Relaxed surfaces of NiWP2 (P63/mmc)

Miller indices refer to the conventional cell with roughly a = 3.3 Å, c = 11.2 Å. A slab's termination, or an adsorbate's site, needn't be the most stable one. Unless it was free, the lattice is the bulk crystal's, which may come from another functional.

A (10-14) slab (12 Ni, 24 P and 12 W atoms), relaxed in r2SCAN:
48
Lattice="3.3335 0 0 0 16.0611 0 0 0 25.6361" pbc="T T F"
P 1.667 0.118 7.35
P 0 4.246 7.486
P 1.667 11.607 7.824
Ni 1.667 5.754 7.874
P 0 7.466 7.892
W 0 1.811 8.031
W 0 9.869 7.969
Ni 1.667 13.891 7.999
P 0 14.201 9.351
P 1.667 2.343 9.652
Ni 0 3.95 9.811
W 1.667 7.899 9.753
Ni 0 11.97 9.778
W 1.667 15.952 9.845
P 1.667 5.484 10.064
P 0 9.71 10.257
P 1.667 12.082 11.318
P 0 0.245 11.605
Ni 1.667 1.826 11.832
Ni 1.667 9.824 11.818
W 0 13.837 11.803
W 0 5.8 11.862
P 0 3.37 12.059
P 1.667 7.562 12.197
P 0 10.031 13.439
P 1.667 14.223 13.577
W 1.667 3.756 13.833
Ni 0 7.769 13.818
W 1.667 11.793 13.774
Ni 0 15.767 13.804
P 1.667 1.287 14.031
P 0 5.511 14.318
P 1.667 7.883 15.379
P 0 12.109 15.572
W 0 1.641 15.791
Ni 1.667 13.642 15.825
Ni 1.667 5.623 15.858
W 0 9.694 15.883
P 0 15.25 15.984
P 1.667 3.392 16.285
Ni 0 3.702 17.638
W 1.667 15.782 17.605
W 1.667 7.724 17.667
P 1.667 10.127 17.744
P 0 5.986 17.813
Ni 0 11.838 17.762
P 1.667 13.347 18.15
P 0 1.414 18.286

A (10-13) slab (20 Ni, 40 P and 20 W atoms), relaxed in r2SCAN:
80
Lattice="6.667 0 0 1.6667 14.1287 0 0 0 26.1446" pbc="T T F"
P 1.667 11.65 7.573
P 4.999 11.497 7.953
W 3.219 9.971 8.145
W 6.781 9.973 8.144
Ni 1.668 13.725 8.067
P 3.338 4.489 8.425
P 6.664 4.462 8.429
P 3.324 7.619 8.429
P 6.677 7.623 8.432
Ni 1.659 5.995 8.648
Ni 5.008 6 8.65
P 1.751 0.52 8.772
P 4.916 0.519 8.766
W 3.336 2.225 9.29
W 6.665 2.179 9.291
Ni 3.401 12.435 9.544
Ni 6.599 12.436 9.542
W 1.667 8.364 10.215
W 4.999 8.371 10.201
P 6.677 10.249 10.421
P 3.323 10.251 10.421
Ni 3.333 4.505 10.805
Ni 6.668 4.5 10.801
P 1.66 2.886 10.857
P 5.007 2.889 10.859
P 1.667 6.032 10.864
P 5 6.036 10.861
P 1.666 12.769 11.067
P 5.002 12.771 11.09
W 1.677 0.456 11.319
W 4.99 0.46 11.316
Ni 1.666 10.581 11.924
Ni 5.001 10.589 11.92
W 3.335 6.608 12.587
W 6.665 6.608 12.576
P 1.667 8.395 12.666
P 5 8.402 12.657
P 6.667 1.05 13.034
P 3.334 1.054 13.038
Ni 1.667 2.64 13.072
Ni 5 2.64 13.072
P 3.334 4.231 13.111
P 6.667 4.227 13.107
P 3.334 11.015 13.479
P 6.667 11.007 13.488
W 1.665 12.801 13.557
W 5.002 12.801 13.569
Ni 3.334 8.829 14.22
Ni 6.666 8.821 14.224
W 1.657 4.825 14.826
W 5.01 4.821 14.829
P 3.334 6.64 15.078
P 6.666 6.638 15.055
Ni 3.332 0.781 15.343
Ni 6.668 0.776 15.339
P 1.673 2.394 15.288
P 4.994 2.392 15.286
P 3.333 13.377 15.28
P 6.667 13.373 15.284
P 1.677 9.159 15.723
P 4.99 9.161 15.724
W 3.333 11.045 15.929
W 6.668 11.038 15.944
Ni 1.599 6.975 16.601
Ni 5.068 6.974 16.602
W 3.335 3.102 16.854
W 6.665 3.056 16.855
P 1.583 4.76 17.373
P 5.085 4.761 17.378
Ni 3.341 13.414 17.496
Ni 6.659 13.409 17.494
P 3.337 0.819 17.716
P 6.663 0.792 17.72
P 1.676 11.79 17.716
P 4.99 11.787 17.713
W 1.781 9.438 17.999
W 4.886 9.436 18
Ni 3.332 5.684 18.077
P 6.668 7.912 18.191
P 3.333 7.759 18.572

A (0001) slab (4 Ni, 8 P and 4 W atoms), relaxed in r2SCAN:
16
Lattice="3.3335 0 0 0 5.7738 0 0 0 25.903" pbc="T T F"
Ni 0 0.004 7.624
P 0 1.945 8.583
P 1.667 4.771 8.566
W 1.667 2.873 10.137
W 0 0.011 10.221
P 0 1.916 11.711
P 1.667 4.82 11.712
Ni 1.667 2.885 12.909
Ni 0 0.002 12.994
P 1.667 0.971 14.192
P 0 3.84 14.191
W 1.667 2.876 15.682
W 0 0.014 15.766
P 1.667 0.942 17.32
P 0 3.89 17.337
Ni 1.667 2.883 18.279

A (10-10) slab (8 Ni, 16 P and 8 W atoms), relaxed in r2SCAN:
32
Lattice="3.3335 0 0 0 11.163 0 0 0 25.3253" pbc="T T F"
P 0 6.955 7.301
P 0 9.79 7.301
Ni 1.667 5.642 8.384
W 1.667 8.372 8.442
Ni 1.667 11.102 8.384
W 1.667 2.791 8.658
P 0 1.144 9.178
P 0 4.438 9.178
P 1.667 6.821 10.289
P 1.667 9.924 10.289
W 0 2.791 11.108
Ni 0 0.002 11.222
Ni 0 5.579 11.222
W 0 8.372 11.24
P 1.667 1.274 12.148
P 1.667 4.308 12.148
P 0 6.855 13.177
P 0 9.889 13.177
W 1.667 2.791 14.085
Ni 1.667 5.584 14.103
Ni 1.667 11.161 14.103
W 1.667 8.372 14.217
P 0 1.239 15.036
P 0 4.342 15.036
P 1.667 6.725 16.147
P 1.667 10.019 16.147
W 0 8.372 16.668
Ni 0 0.061 16.942
W 0 2.791 16.883
Ni 0 5.521 16.942
P 1.667 1.373 18.024
P 1.667 4.208 18.024
